Relaxed point defects in AgCu3In4Te8 (P1)

Each is one defect in a periodic cell, named by the atoms that it adds and removes. Nearby atoms may have rearranged, and its site needn't be the most stable one. Unless it was free, the lattice is the bulk crystal's, which may come from another functional.

One interstitial Co atom (Ag3CoCu9In12Te24, charge -2, atomic moments summing to 1 μB), relaxed in r2SCAN+rVV10:
49
Lattice="-9.3816 -7.0027 -0.0243 -9.383 7.0034 0.0248 3.1276 -1.3808 -11.2093" pbc="T T T"
Ag -3.035 -1.419 -11.193
Ag -6.194 -8.288 -11.149
Ag -9.403 -1.393 -11.119
Te -1.363 -3.553 -10.733
Te -7.683 -3.481 -10.683
Te -4.522 3.577 -10.657
In -9.328 -5.578 -9.783
In -3.133 -5.489 -9.762
In -6.291 1.544 -9.806
Te -4.575 -0.567 -9.043
Te -10.782 -0.559 -8.93
Te 1.731 -0.632 -8.899
In -0.018 -2.772 -8.392
In -12.478 -2.715 -8.378
In -6.242 -2.731 -8.386
Te -10.884 -4.866 -7.53
Te -4.76 -4.947 -7.507
Te -7.785 2.109 -7.445
Cu -3.122 0.207 -7.073
Cu -9.252 0.087 -6.923
Cu -6.343 -6.864 -6.828
Te -1.898 -1.969 -6.527
Te -14.305 -2.017 -6.375
Te -8.016 -2.072 -6.303
Cu -3.153 -4.088 -5.67
Cu -9.267 -4.227 -5.599
Cu -6.136 2.866 -5.623
Te -11.071 0.792 -5.223
Te -4.639 0.854 -5.108
Te -8.064 -6.4 -5.015
In -12.53 -1.388 -4.28
In -6.164 -1.371 -4.266
In -10.152 4.441 -3.889
Te -10.721 -3.442 -3.583
Te -4.507 -3.558 -3.534
Te -7.323 3.635 -3.518
Co -11.433 2.358 -3.303
In -6.392 -5.618 -3.014
In -9.093 1.517 -2.96
In -3.099 1.493 -2.823
Te -7.83 -0.807 -2.063
Te -14.089 -0.681 -2.054
Te -1.662 -0.656 -1.918
Cu -9.378 -2.779 -1.504
Cu -12.371 4.141 -1.542
Cu -6.116 4.304 -1.396
Te -7.873 -4.727 -0.77
Te -10.993 2.113 -0.754
Te -4.777 2.26 -0.699

One interstitial Co atom (Ag3CoCu9In12Te24, atomic moments summing to 1.1 μB), loosely relaxed in r2SCAN+rVV10:
49
Lattice="-9.3816 -7.0027 -0.0243 -9.383 7.0034 0.0248 3.1276 -1.3808 -11.2093" pbc="T T T"
Ag -15.593 -1.339 -11.17
Te -1.37 -3.275 -10.885
Te -7.706 -3.472 -10.64
Te -4.573 3.521 -10.609
In -3.038 -5.331 -9.935
In -9.365 -5.564 -9.777
In -6.256 1.441 -9.746
Te 1.678 -0.67 -8.962
Te -4.538 -0.635 -8.959
Te -10.811 -0.693 -8.95
In -0.064 -2.826 -8.456
In -6.187 -2.82 -8.36
In -12.49 -2.832 -8.32
Co -11.686 1.286 -7.568
Te -10.921 -5.006 -7.483
Te -7.855 2.046 -7.487
Te -4.774 -5.069 -7.425
Cu -15.713 -0.049 -6.897
Cu -3.114 0.04 -6.921
Cu -9.396 0.058 -6.933
Te -14.326 -2.119 -6.304
Te -8.017 -2.059 -6.334
Te -1.799 -2.106 -6.346
Cu -3.128 -4.18 -5.642
Cu -9.381 -4.114 -5.625
Cu -6.278 2.808 -5.595
Te -7.856 -6.127 -5.095
Te -4.72 0.831 -5.073
Te -11.011 0.784 -5.044
In -6.251 -1.393 -4.256
In 0.01 -1.357 -4.293
In -12.58 -1.428 -4.211
Te -4.467 -3.464 -3.561
Te -10.745 -3.459 -3.545
Te -7.613 3.558 -3.532
In -6.249 -5.524 -2.87
In -9.353 1.475 -2.841
In -3.114 1.451 -2.848
Te -7.916 -0.792 -2.068
Te -1.564 -0.742 -2.069
Te -14.183 -0.76 -2.005
Cu -3.038 -2.75 -1.575
Cu -9.421 -2.776 -1.461
Cu -6.302 4.245 -1.442
Te -7.906 -4.726 -0.752
Te -4.771 2.307 -0.757
Te -11.033 2.27 -0.744
Ag -6.308 0.147 -0.056
Ag -12.467 0.056 -0.014

One interstitial Co atom (Ag3CoCu9In12Te24, charge +2, atomic moments summing to 2.7 μB), loosely relaxed in r2SCAN+rVV10:
49
Lattice="-9.3816 -7.0027 -0.0243 -9.383 7.0034 0.0248 3.1276 -1.3808 -11.2093" pbc="T T T"
Ag -9.322 -1.459 -11.199
Co -10.16 1.054 -10.866
Te -7.695 -3.557 -10.674
Te -1.467 -3.467 -10.66
Te -4.573 3.508 -10.692
In -9.399 -5.6 -9.784
In -3.339 -5.547 -9.806
In -6.164 1.444 -9.672
Te 1.72 -0.646 -8.965
Te -4.526 -0.694 -8.945
Te -10.789 -0.589 -8.944
In -12.535 -2.864 -8.405
In -6.297 -2.788 -8.375
In -9.336 4.23 -8.292
Te -10.936 -4.977 -7.512
Te -4.732 -4.964 -7.473
Te -7.786 2.043 -7.456
Cu -15.639 0.036 -6.92
Cu -3.104 0.045 -6.929
Cu -9.325 0.062 -6.923
Te -14.28 -2.063 -6.336
Te -8.068 -2.1 -6.318
Te -1.805 -2.095 -6.325
Cu -9.387 -4.185 -5.629
Cu -3.135 -4.169 -5.625
Cu -6.214 2.856 -5.585
Te -7.876 -6.194 -5.115
Te -11.015 0.808 -5.13
Te -4.723 0.816 -5.09
In -6.257 -1.396 -4.273
In -0.011 -1.42 -4.262
In -12.496 -1.437 -4.247
Te -10.765 -3.539 -3.569
Te -4.508 -3.517 -3.559
Te -7.592 3.528 -3.517
In -9.313 1.374 -3.012
In -6.264 -5.616 -2.907
In -3.143 1.394 -2.852
Te -7.937 -0.859 -2.077
Te -1.667 -0.855 -2.053
Te -14.14 -0.817 -2.042
Cu -9.438 -2.841 -1.515
Cu -12.529 4.14 -1.447
Cu -6.23 4.168 -1.449
Te -7.985 -4.825 -0.831
Te -10.931 2.212 -0.725
Te -4.786 2.182 -0.737
Ag -6.355 0.048 -0.06
Ag -9.423 6.969 0.022
